Relaxed structures from a DFT study of an O vacancy holding one H in amorphous InGaZnO4 of low density (5.24 g/cm³)

They can include metastable forms and reference structures, such as a clean host or a free molecule. Learned potentials proposed many of the starting structures, and made any amorphous part.

A periodic cell (24 Ga, 1 H, 24 In, 95 O and 24 Zn atoms, charge -1), relaxed in HSE06:
168
Lattice="13.4954 0 0 0 13.4954 0 0 0 13.4954" pbc="T T T"
O 6.58 2.905 0.032
O 4.505 0.761 0.06
Zn 11.715 1.684 0.054
O 7.527 8.262 0.051
O 9.9 9.265 0.11
O 4.798 10.952 0.131
In 8.999 12.822 0.056
O 7.145 0.358 0.165
O 9.849 1.244 0.212
Ga 5.947 7.566 0.37
O 12.98 0.194 0.579
O 12.77 10.177 0.6
O 1.896 12.515 0.56
Zn 8.288 2.209 0.738
O 6.012 5.763 0.775
O 2.531 6.267 0.767
O 2.09 9.515 0.836
Ga 0.753 5.906 0.873
O 10.747 12.046 0.88
O 0.673 4.046 1.055
Ga 11.017 10.248 1.087
In 6.002 12.29 1.119
Zn 3.12 11.075 1.221
Zn 2.201 2.809 1.375
Zn 8.854 8.217 1.404
O 7.999 11.612 1.383
O 3.885 3.583 1.502
O 4.677 7.974 1.641
Zn 0.436 9.059 1.628
In 5.2 1.971 1.665
In 4.202 5.608 1.849
O 13.432 7.076 1.997
Zn 0.916 13.44 1.999
O 11.841 2.05 2.079
In 11.5 13.434 2.208
O 8.745 3.022 2.52
O 10.136 7.316 2.541
Zn 13.164 3.344 2.556
O 5.326 0.073 2.661
O 1.665 1.556 2.735
Zn 11.691 6.325 2.699
O 6.113 10.876 2.948
O 11.515 4.446 3.001
O 11.132 10.016 3.003
Zn 4.935 9.294 3.051
Ga 7.966 10.9 3.074
O 13.079 12.467 3.142
Ga 10.449 2.699 3.177
O 5.972 3.097 3.198
O 8.382 9.142 3.19
O 3.485 10.88 3.276
O 10.042 0.757 3.389
O 0.426 9.568 3.564
O 4.261 5.79 3.841
Ga 10.049 8.651 3.779
Ga 12.637 10.826 3.818
Ga 7.599 2.839 3.934
Zn 0.522 7.538 4.078
In 4.977 12.159 4.178
O 0.366 3.635 4.363
O 2.311 7.94 4.382
Zn 2.234 9.892 4.399
O 8.945 11.784 4.369
Ga 8.966 0.103 4.687
In 1.861 2.324 4.657
O 12.458 6.604 4.668
In 5.192 4.289 4.831
O 5.207 8.693 4.944
O 10.518 3.024 5.035
O 7.689 1.353 5.069
In 12.077 4.44 5.064
O 3.742 2.892 5.17
O 7.215 3.981 5.388
In 3.865 7.165 5.426
O 10.242 8.292 5.551
O 12.243 11.041 5.588
O 6.336 11.29 5.679
Zn 10.388 11.546 5.84
O 4.356 13.085 5.957
Ga 6.257 9.518 6.175
O 2.038 1.056 6.295
O 2.122 10.722 6.277
O 9.947 13.448 6.268
Zn 4.166 1.495 6.362
O 4.901 5.672 6.455
Zn 10.576 1.825 6.594
In 11.845 7.277 6.605
Zn 2.541 12.648 6.817
In 7.391 2.691 6.961
O 12.069 5.215 7.005
O 0.012 8.43 7.011
Ga 9.304 8.781 7.091
In 0.134 10.651 7.106
O 12.343 2.29 7.151
O 7.515 8.619 7.201
O 3.055 7.91 7.268
O 9.84 10.507 7.363
In 5.707 12.229 7.445
O 5.593 1.826 7.614
In 0.593 1.313 7.79
O 5.395 9.929 7.835
In 3.364 9.925 7.902
O 0.869 12.675 7.917
O 9.001 1.953 7.962
O 1.115 3.42 7.98
Ga 12.84 3.891 7.996
Ga 1.404 7.8 8.045
Zn 8.928 13.388 7.991
Ga 5.243 5.602 8.214
O 10.424 7.738 8.154
O 3.819 12.055 8.439
O 6.734 4.38 8.564
O 7.334 12.525 8.578
O 12.588 10.895 8.827
Ga 10.773 10.905 8.914
O 1.663 9.433 9.022
O 4.072 4.465 9.121
Zn 2.146 4.557 9.106
O 1.135 6.319 9.063
H 8.151 6.687 9.149
Zn 6.446 8.76 9.099
O 10.36 12.678 9.08
O 5.446 7.071 9.302
In 5.436 2.832 9.444
O 13.409 1.057 9.743
O 12.244 3.844 9.722
Ga 7.828 5.347 9.862
In 0.139 12.435 9.941
Zn 8.907 2.418 9.988
Ga 10.465 7.997 10.036
O 9.298 4.325 10.21
Zn 10.951 5.151 10.262
O 10.314 9.812 10.27
Ga 3.885 12.211 10.314
Zn 7.3 11.847 10.42
O 7.067 2.063 10.523
Ga 12.194 2.166 10.517
O 11.853 6.815 10.462
O 10.489 1.511 10.69
O 6.918 9.836 10.778
O 3.665 10.381 10.767
O 2.43 13.179 10.826
Ga 10.44 13.156 10.835
Ga 1.906 9.746 10.863
O 4.291 2.15 11.036
In 0.404 6.633 10.965
O 5.537 12.687 11.002
O 1.725 4.286 11.089
Zn 5.093 6.412 11.075
O 6.867 5.466 11.446
O 0.758 11.035 11.392
O 8.868 12.463 11.52
O 12.091 12.653 11.454
O 1.743 8.09 11.665
Ga 3.278 3.498 11.754
In 8.721 8.766 11.846
Zn 5.271 10.037 11.943
In 6.002 1.072 12.026
O 12.616 2.722 12.236
O 4.414 4.849 12.185
O 4.859 7.957 12.349
Ga 0.575 3.757 12.531
In 2.688 0.408 12.693
O 0.018 5.618 12.689
O 2.085 2.457 12.89
Ga 6.142 4.548 12.877
In 13.274 11.88 13.061
In 3.059 8.063 13.407

A periodic cell (24 Ga, 24 In, 96 O and 24 Zn atoms), relaxed in r2SCAN:
168
Lattice="13.4954 0 0 0 13.4954 0 0 0 13.4954" pbc="T T T"
Zn 11.686 1.696 0.039
In 8.973 12.868 0.037
O 7.12 0.402 0.098
O 4.456 0.797 0.052
O 9.811 1.299 0.145
O 6.492 2.939 0.066
O 4.735 10.997 0.096
Ga 5.927 7.625 0.366
O 12.745 10.151 0.516
O 1.863 12.522 0.542
O 12.984 0.233 0.559
Zn 8.223 2.213 0.7
Ga 0.699 5.935 0.843
O 2.476 6.316 0.784
O 2.032 9.572 0.806
O 10.741 12.067 0.804
O 5.973 5.843 0.89
O 0.62 4.067 1.029
Ga 10.992 10.262 0.974
In 5.95 12.351 1.068
Zn 8.86 8.211 1.239
Zn 3.088 11.102 1.234
O 7.954 11.61 1.306
Zn 2.163 2.862 1.357
O 3.838 3.67 1.468
O 4.638 8.048 1.635
Zn 0.391 9.068 1.601
In 5.114 2.026 1.685
In 4.133 5.697 1.921
O 13.391 7.102 1.977
Zn 0.92 13.468 1.997
O 11.806 2.047 2.06
In 11.499 13.419 2.184
O 10.17 7.372 2.367
O 8.685 2.999 2.486
Zn 13.104 3.372 2.515
O 5.329 0.131 2.645
O 1.764 1.542 2.704
Zn 11.658 6.309 2.673
O 11.11 10.059 2.896
O 6.075 10.924 2.913
O 11.443 4.436 2.996
O 8.349 9.133 3.024
Zn 4.878 9.362 3.036
Ga 7.93 10.899 3.002
Ga 10.393 2.674 3.148
O 13.089 12.468 3.122
O 5.89 3.135 3.243
O 9.982 0.721 3.323
O 3.443 10.941 3.267
O 0.406 9.568 3.536
Ga 10.024 8.687 3.633
Ga 12.612 10.823 3.784
Ga 7.54 2.818 3.895
O 4.226 5.801 3.919
Zn 0.537 7.531 4.016
In 4.968 12.224 4.168
O 0.344 3.607 4.303
O 8.94 11.719 4.333
O 2.309 7.972 4.368
Zn 2.206 9.923 4.393
Ga 8.954 0.042 4.647
In 1.878 2.336 4.638
O 12.467 6.571 4.576
In 5.212 4.333 4.934
O 5.165 8.778 4.921
O 7.642 1.278 5.011
O 10.479 2.959 5.014
In 12.055 4.378 5.056
O 3.698 2.989 5.285
O 7.252 3.933 5.401
O 10.231 8.337 5.403
In 3.868 7.218 5.451
O 12.204 11.005 5.562
O 6.355 11.358 5.651
Zn 10.364 11.495 5.833
O 4.366 13.175 5.959
Ga 6.238 9.583 6.14
O 9.939 13.417 6.242
O 2.031 1.044 6.292
O 2.116 10.737 6.265
Zn 4.143 1.563 6.438
O 5.04 5.807 6.499
In 11.864 7.283 6.458
Zn 10.622 1.783 6.576
In 7.461 2.498 6.848
Zn 2.508 12.65 6.777
O 0.019 8.435 6.932
Ga 9.259 8.757 6.933
O 12.11 5.227 6.966
O 12.375 2.331 7.096
O 7.475 8.62 7.148
In 0.094 10.635 7.113
O 3.085 7.936 7.307
O 9.781 10.461 7.362
In 5.684 12.274 7.43
O 5.592 2.052 7.637
In 0.595 1.308 7.788
O 5.406 10.025 7.818
O 10.39 7.658 7.933
In 3.357 9.969 7.938
O 0.789 12.626 7.892
O 9.061 1.928 7.966
O 1.163 3.42 7.997
Ga 12.891 3.928 7.977
Ga 1.391 7.815 8.001
Zn 8.96 13.358 7.979
Ga 5.365 5.828 8.268
O 3.769 12.123 8.41
O 7.308 12.629 8.568
O 6.873 4.789 8.832
O 12.489 10.767 8.862
Zn 2.22 4.605 9.043
O 1.101 6.307 8.977
O 1.594 9.46 8.982
Ga 10.675 10.783 8.954
Zn 6.482 8.908 9.08
O 10.307 12.565 9.107
O 4.135 4.696 9.159
O 5.526 7.268 9.398
In 5.554 3.103 9.476
O 13.371 1.021 9.719
O 12.272 3.824 9.7
Ga 10.428 7.799 9.765
In 0.062 12.388 9.912
Zn 8.911 2.483 9.969
Ga 7.931 5.555 10.241
O 10.106 9.561 10.24
O 9.319 4.37 10.329
Ga 3.83 12.276 10.285
Zn 11.014 5.085 10.356
O 11.827 6.797 10.413
O 8.751 7.265 10.417
Zn 7.232 12.027 10.418
O 7.094 2.134 10.519
Ga 12.179 2.146 10.492
O 10.464 1.494 10.629
O 3.646 10.408 10.666
Ga 1.883 9.739 10.824
O 6.892 9.984 10.762
Ga 10.414 13.147 10.835
O 2.379 13.241 10.802
In 0.441 6.574 10.916
O 4.316 2.322 10.999
O 5.475 12.777 10.983
O 1.681 4.392 11.057
Zn 5.056 6.479 11.099
O 0.757 11.037 11.371
O 8.861 12.37 11.51
O 12.054 12.62 11.452
O 1.756 8.075 11.614
O 6.799 5.581 11.663
Ga 3.242 3.603 11.75
In 8.58 9.109 11.756
Zn 5.187 10.081 11.922
In 5.933 1.184 12.004
O 12.572 2.734 12.209
O 4.33 4.975 12.252
O 4.836 8.047 12.35
Ga 0.529 3.783 12.504
In 2.629 0.451 12.685
O 13.43 5.638 12.665
O 2.051 2.522 12.851
Ga 6.023 4.611 13.013
In 13.306 11.894 13.06
In 3.021 8.104 13.401
O 7.515 8.271 13.407
O 9.887 9.299 13.412

A periodic cell (24 Ga, 1 H, 24 In, 95 O and 24 Zn atoms, charge +1), relaxed in r2SCAN:
168
Lattice="13.4954 0 0 0 13.4954 0 0 0 13.4954" pbc="T T T"
O 7.165 0.407 0.032
Zn 11.698 1.699 0.041
O 6.497 2.95 0.039
O 4.489 0.806 0.089
O 9.822 1.334 0.118
O 4.635 11.115 0.168
Ga 6.02 7.663 0.322
O 12.992 0.258 0.596
O 12.763 10.161 0.567
O 1.845 12.556 0.564
Zn 8.231 2.201 0.719
O 2.535 6.346 0.722
O 6.014 5.863 0.802
O 2.054 9.573 0.809
O 10.797 12.11 0.781
Ga 0.76 5.995 0.861
Ga 11.016 10.31 1.048
O 0.65 4.125 1.084
In 5.994 12.367 1.054
Zn 8.937 8.184 1.184
Zn 3.047 11.131 1.309
O 7.998 11.686 1.311
Zn 2.188 2.928 1.41
O 3.883 3.706 1.428
O 4.715 8.079 1.576
In 5.083 2.013 1.72
Zn 0.43 9.097 1.651
In 4.187 5.742 1.855
Zn 0.902 0.01 2.035
O 13.446 7.133 2.007
O 11.783 2.057 2.073
In 11.494 13.43 2.219
O 10.262 7.442 2.342
O 8.63 2.995 2.497
Zn 13.059 3.41 2.5
Zn 11.707 6.331 2.633
O 5.373 0.122 2.659
O 1.784 1.571 2.715
O 11.395 4.469 2.945
O 6.099 10.905 2.898
O 8.373 9.12 2.96
Zn 4.878 9.358 3.026
O 11.113 10.137 2.966
Ga 7.95 10.883 2.96
Ga 10.348 2.672 3.118
O 13.083 12.504 3.194
O 9.936 0.717 3.314
O 5.875 3.097 3.25
O 3.438 10.918 3.298
Ga 10.034 8.716 3.633
O 0.405 9.594 3.584
O 4.253 5.837 3.847
Ga 7.52 2.783 3.938
Ga 12.63 10.856 3.884
Zn 0.544 7.546 4.053
In 4.983 12.184 4.154
O 0.232 3.569 4.33
O 8.913 11.688 4.329
O 2.321 7.978 4.36
Zn 2.202 9.927 4.453
Ga 8.901 0.011 4.627
O 12.463 6.577 4.566
In 1.752 2.301 4.677
In 5.113 4.286 4.844
O 5.139 8.828 4.925
O 10.415 2.986 4.973
In 11.956 4.434 5.004
O 7.623 1.265 5.051
O 3.615 2.914 5.272
O 7.144 3.905 5.415
In 3.889 7.222 5.419
O 10.241 8.378 5.413
O 12.201 10.967 5.675
O 6.341 11.405 5.714
Zn 10.331 11.434 5.805
O 4.235 13.052 5.907
Zn 4.105 1.42 6.246
Ga 6.235 9.617 6.15
O 9.934 13.368 6.193
O 1.846 0.912 6.262
O 2.048 10.701 6.336
O 4.839 5.649 6.44
In 11.843 7.292 6.435
Zn 10.508 1.757 6.467
Zn 2.411 12.58 6.766
In 7.33 2.555 6.925
O 11.936 5.219 6.941
O 0.072 8.337 6.907
O 7.463 8.457 6.946
Ga 9.244 8.73 6.954
O 12.166 2.264 7.229
O 3.137 7.949 7.284
In 0.046 10.504 7.28
O 9.561 10.504 7.353
In 5.695 12.408 7.456
O 5.563 1.5 7.578
In 0.427 1.267 7.723
O 1.01 3.403 7.796
O 8.984 1.848 7.886
Ga 12.75 3.916 7.919
O 5.476 9.918 7.887
In 3.42 9.962 7.927
Zn 8.987 13.278 7.914
O 10.431 7.703 7.996
Ga 1.464 7.774 7.975
O 0.605 12.509 8.053
Ga 5.139 5.464 8.19
O 3.765 12.128 8.408
O 6.604 4.208 8.501
O 7.368 12.604 8.604
Zn 6.567 8.47 8.824
O 12.127 9.979 8.816
Ga 10.453 10.825 8.937
O 3.947 4.269 9
Zn 2.044 4.472 8.966
O 1.174 6.279 8.956
O 1.606 9.463 8.961
O 10.516 12.619 9.006
O 5.418 6.921 9.228
In 5.231 2.606 9.307
Ga 11.29 8.419 9.514
Zn 9.154 2.392 9.749
O 12.246 4.021 9.689
O 0.077 1.266 9.771
O 9.305 4.377 9.936
Zn 10.88 5.381 9.99
H 7.578 8.503 10.1
In 0.43 12.697 10.146
Ga 7.509 4.4 10.172
O 11.971 6.941 10.312
O 10.01 9.568 10.276
Ga 3.883 12.332 10.278
Ga 12.287 2.348 10.496
O 7.14 2.489 10.496
Zn 7.247 12.212 10.492
O 10.633 1.551 10.563
O 3.672 10.492 10.715
Ga 1.919 9.76 10.809
O 5.465 13.146 10.765
Ga 10.619 13.212 10.759
In 0.556 6.526 10.91
O 2.415 13.287 10.856
O 1.644 4.39 11.03
O 4.259 2.264 11.087
Zn 5.177 6.529 11.062
O 0.767 11.028 11.379
O 9.051 12.532 11.415
O 12.241 12.746 11.442
O 6.875 5.423 11.508
O 1.838 8.086 11.577
O 6.936 10.685 11.608
Ga 3.229 3.658 11.716
In 8.533 9.435 11.834
Zn 5.157 10.172 12.046
In 5.963 1.314 12.072
O 4.36 5.009 12.156
O 12.603 2.788 12.254
O 4.916 8.076 12.306
Ga 0.546 3.831 12.574
O 13.49 5.688 12.691
In 2.651 0.51 12.768
O 2.075 2.586 12.88
Ga 6.024 4.616 12.961
In 13.324 11.896 13.118
O 7.658 8.099 13.291
In 3.084 8.151 13.369
O 9.886 9.43 13.455
In 9.027 12.878 13.465

A periodic cell (24 Ga, 1 H, 24 In, 95 O and 24 Zn atoms, charge +1), relaxed in HSE06:
168
Lattice="13.4954 0 0 0 13.4954 0 0 0 13.4954" pbc="T T T"
O 7.139 0.425 0.045
Zn 11.695 1.712 0.04
O 6.505 2.964 0.037
O 4.478 0.853 0.093
O 9.812 1.355 0.116
O 4.653 11.142 0.188
Ga 6.013 7.652 0.324
O 12.743 10.192 0.548
O 12.958 0.228 0.582
O 1.838 12.571 0.551
Zn 8.246 2.258 0.719
O 2.537 6.351 0.748
O 5.998 5.858 0.809
O 2.058 9.571 0.807
O 10.739 12.117 0.811
Ga 0.764 5.984 0.858
Ga 10.996 10.324 1.033
O 0.655 4.12 1.071
In 5.992 12.39 1.078
Zn 8.936 8.171 1.183
Zn 3.046 11.135 1.3
O 7.982 11.723 1.323
Zn 2.194 2.918 1.395
O 3.884 3.692 1.468
O 4.72 8.077 1.577
Zn 0.411 9.115 1.621
In 5.101 2.02 1.729
In 4.186 5.726 1.86
Zn 0.874 0.004 2.021
O 13.435 7.133 1.979
O 11.798 2.049 2.066
In 11.482 13.432 2.212
O 10.221 7.399 2.364
O 8.665 3.028 2.506
Zn 13.099 3.374 2.514
Zn 11.696 6.323 2.62
O 5.332 0.122 2.669
O 1.723 1.583 2.709
O 11.441 4.456 2.94
O 11.115 10.105 2.948
O 6.102 10.915 2.908
O 8.382 9.145 2.952
Zn 4.898 9.355 3.028
Ga 7.953 10.903 2.962
Ga 10.379 2.686 3.12
O 5.907 3.107 3.24
O 13.054 12.497 3.185
O 9.96 0.739 3.324
O 3.443 10.914 3.308
Ga 10.026 8.7 3.627
O 0.398 9.602 3.562
O 4.225 5.804 3.846
Ga 7.548 2.828 3.939
Ga 12.614 10.848 3.872
Zn 0.538 7.547 4.003
In 4.974 12.173 4.157
O 0.262 3.554 4.348
O 8.91 11.724 4.32
O 2.305 7.97 4.371
Zn 2.191 9.918 4.444
Ga 8.914 0.044 4.625
O 12.469 6.576 4.56
In 1.771 2.277 4.672
In 5.106 4.27 4.836
O 5.15 8.755 4.907
O 7.655 1.313 5.046
O 10.455 3.002 4.972
In 11.994 4.437 4.99
O 3.645 2.856 5.219
O 7.14 3.936 5.412
In 3.864 7.192 5.407
O 10.241 8.351 5.403
O 12.194 10.97 5.663
O 6.326 11.336 5.691
Zn 10.32 11.456 5.814
O 4.269 13.025 5.935
Ga 6.232 9.552 6.124
O 9.919 13.384 6.202
O 1.848 0.905 6.265
Zn 4.15 1.402 6.257
O 2.032 10.697 6.342
O 4.811 5.629 6.433
In 11.851 7.28 6.423
Zn 10.514 1.772 6.471
Zn 2.418 12.574 6.78
In 7.338 2.598 6.921
O 11.974 5.214 6.918
O 0.048 8.344 6.946
O 7.476 8.44 6.948
Ga 9.257 8.71 6.944
O 12.182 2.251 7.235
O 3.11 7.938 7.261
In 0.024 10.511 7.269
O 9.567 10.481 7.341
In 5.695 12.266 7.453
O 5.575 1.613 7.575
In 0.44 1.273 7.722
O 1.011 3.4 7.817
O 8.972 1.876 7.889
Ga 12.751 3.907 7.915
In 3.4 9.936 7.901
O 5.455 9.893 7.852
Zn 8.955 13.307 7.921
O 10.454 7.699 7.985
Ga 1.453 7.776 7.988
O 0.598 12.503 8.056
Ga 5.135 5.48 8.183
O 3.774 12.085 8.421
O 6.619 4.262 8.518
O 7.334 12.595 8.592
Zn 6.577 8.445 8.819
O 12.118 9.991 8.813
Ga 10.436 10.813 8.931
O 3.951 4.293 9.005
Zn 2.043 4.482 8.98
O 1.178 6.296 8.99
O 1.635 9.448 8.981
O 10.458 12.602 9.018
O 5.392 6.935 9.226
In 5.248 2.657 9.311
Ga 11.296 8.423 9.506
O 12.23 4.006 9.675
O 0.079 1.257 9.759
Zn 9.162 2.421 9.757
O 9.308 4.398 9.977
Zn 10.899 5.381 10.028
H 7.612 8.455 10.098
In 0.438 12.701 10.138
Ga 7.513 4.428 10.187
O 11.978 6.961 10.331
O 10.005 9.554 10.268
Ga 3.889 12.327 10.288
O 10.64 1.545 10.546
Ga 12.293 2.339 10.487
O 7.133 2.523 10.504
Zn 7.247 12.214 10.501
Ga 1.934 9.768 10.824
O 3.673 10.507 10.763
O 5.465 13.13 10.81
Ga 10.609 13.211 10.757
In 0.557 6.558 10.928
O 2.422 13.286 10.862
O 1.654 4.38 11.041
O 4.274 2.269 11.069
Zn 5.167 6.534 11.065
O 0.775 11.041 11.368
O 9.035 12.577 11.436
O 12.238 12.731 11.412
O 6.868 5.444 11.519
O 1.829 8.102 11.605
O 6.953 10.637 11.561
Ga 3.234 3.644 11.713
In 8.532 9.393 11.828
In 5.954 1.323 12.078
Zn 5.173 10.19 12.071
O 12.614 2.783 12.241
O 4.363 4.991 12.158
O 4.902 8.073 12.324
Ga 0.554 3.826 12.565
O 0.012 5.685 12.684
In 2.665 0.505 12.764
O 2.081 2.573 12.874
Ga 6.024 4.623 12.961
In 13.324 11.9 13.089
O 7.649 8.087 13.295
In 3.084 8.143 13.39
O 9.88 9.415 13.449
In 9.002 12.916 13.475

A periodic cell (24 Ga, 1 H, 24 In, 95 O and 24 Zn atoms, charge +1), relaxed in r2SCAN:
168
Lattice="13.4954 0 0 0 13.4954 0 0 0 13.4954" pbc="T T T"
O 7.153 0.396 0.007
O 4.712 11.03 0.011
In 9.014 12.916 0.049
O 4.493 0.797 0.088
O 9.801 1.354 0.095
Zn 11.689 1.681 0.112
O 6.491 2.945 0.097
Ga 6.078 7.729 0.305
O 1.899 12.58 0.552
O 12.982 0.213 0.655
Zn 8.24 2.257 0.721
O 12.812 10.249 0.702
O 6.079 5.918 0.766
O 2.595 6.364 0.783
O 2.078 9.573 0.774
Ga 0.818 6.01 0.913
O 10.702 12.137 0.971
In 5.936 12.377 0.992
O 0.676 4.144 1.144
Zn 9.01 8.172 1.099
Ga 11.058 10.353 1.143
O 7.908 11.51 1.093
Zn 3.105 11.115 1.223
Zn 2.217 2.961 1.464
O 3.913 3.747 1.475
O 4.77 8.106 1.574
In 5.104 2.041 1.718
Zn 0.487 9.089 1.681
In 4.275 5.782 1.886
O 13.488 7.148 2.049
O 11.776 2.067 2.104
Zn 0.948 13.493 2.05
O 10.27 7.432 2.314
In 11.539 13.443 2.333
O 8.606 3.002 2.534
Zn 13.04 3.442 2.511
O 5.401 0.133 2.619
Zn 11.736 6.349 2.633
O 1.839 1.556 2.738
Ga 7.939 10.868 2.839
O 8.377 9.114 2.884
O 6.093 10.944 2.857
O 11.391 4.492 2.975
Zn 4.913 9.372 3.036
O 11.132 10.099 3.036
Ga 10.337 2.705 3.14
O 3.458 10.932 3.248
O 9.922 0.744 3.336
O 5.83 3.068 3.33
O 13.136 12.508 3.268
Ga 9.998 8.68 3.626
O 0.447 9.6 3.608
O 4.36 5.91 3.882
Ga 12.661 10.841 3.915
Ga 7.493 2.77 3.981
Zn 0.563 7.576 4.133
In 4.986 12.219 4.127
O 8.886 11.699 4.211
O 0.225 3.553 4.341
O 2.356 8.003 4.405
Zn 2.238 9.961 4.449
Ga 8.854 0.004 4.612
O 12.466 6.602 4.588
In 1.754 2.304 4.685
In 5.121 4.327 4.907
O 10.468 2.986 4.987
In 11.984 4.458 5.033
O 5.184 8.893 4.955
O 7.596 1.255 5.085
O 3.566 3.013 5.357
O 10.137 8.299 5.401
O 7.147 3.907 5.453
In 3.94 7.284 5.466
O 12.173 10.94 5.685
Zn 10.296 11.403 5.722
O 6.335 11.496 5.703
O 4.172 13.112 5.85
Zn 4.084 1.473 6.245
Ga 6.229 9.721 6.203
O 9.916 13.321 6.16
O 1.786 0.974 6.32
O 2.014 10.754 6.325
Zn 10.53 1.701 6.4
O 4.904 5.732 6.499
In 11.81 7.284 6.463
Zn 2.339 12.637 6.752
O 0.069 8.336 6.875
In 7.307 2.598 7.007
O 11.955 5.215 6.962
Ga 9.192 8.711 6.958
O 7.398 8.608 7.159
O 3.156 8.023 7.326
In -0.001 10.495 7.3
O 9.532 10.503 7.275
O 12.043 2.239 7.43
In 5.619 12.516 7.42
O 5.507 1.536 7.603
In 0.381 1.315 7.804
O 9.011 1.823 7.82
In 3.341 10.058 7.943
O 5.393 10.12 7.882
Zn 8.954 13.272 7.879
O 0.882 3.438 7.954
O 10.411 7.73 7.977
Ga 1.458 7.793 7.966
Ga 12.603 3.944 8.087
O 0.527 12.507 8.063
Ga 5.264 5.593 8.248
O 3.697 12.249 8.401
O 6.603 4.205 8.517
O 7.309 12.65 8.56
O 12.077 9.957 8.839
O 1.527 9.495 8.948
Ga 10.394 10.746 8.878
Zn 2.05 4.528 8.972
O 1.21 6.319 8.975
Zn 6.404 8.831 9.017
O 3.972 4.458 9.063
O 10.361 12.537 9.07
In 5.112 2.694 9.315
O 5.621 7.057 9.31
Zn 9.753 2.584 9.405
Ga 11.264 8.345 9.538
O 12.026 3.895 9.836
O 9.293 4.343 9.84
O 0.11 1.199 9.865
Ga 7.548 4.219 10.218
O 9.86 9.467 10.177
In 0.376 12.62 10.154
O 12.046 6.965 10.346
Ga 3.853 12.308 10.277
Zn 7.165 12.028 10.357
O 6.865 2.461 10.541
O 10.638 1.411 10.617
Ga 12.313 2.23 10.625
O 3.66 10.434 10.581
Ga 1.905 9.729 10.793
O 6.879 10.047 10.75
Ga 10.531 13.065 10.817
Zn 10.823 5.193 10.87
In 0.534 6.57 10.924
O 5.479 12.927 10.909
O 2.376 13.201 10.892
O 1.625 4.375 11.041
O 4.087 2.167 11.051
Zn 5.239 6.463 11.082
O 0.756 10.979 11.402
O 6.915 5.346 11.499
O 8.986 12.139 11.534
O 12.174 12.627 11.483
O 1.887 8.075 11.577
Ga 3.206 3.652 11.724
In 8.682 9.769 11.928
Zn 5.196 10.076 11.874
In 5.922 1.287 12.045
O 4.391 4.958 12.163
O 12.666 2.72 12.35
O 4.944 8.045 12.287
H 10.495 5.42 12.365
Ga 0.553 3.858 12.615
In 2.654 0.57 12.727
O 0.083 5.711 12.737
O 2.085 2.616 12.947
Ga 6.066 4.61 12.974
In 13.401 11.891 13.142
O 7.659 8.365 13.27
In 3.122 8.135 13.362
O 10.037 9.451 13.455
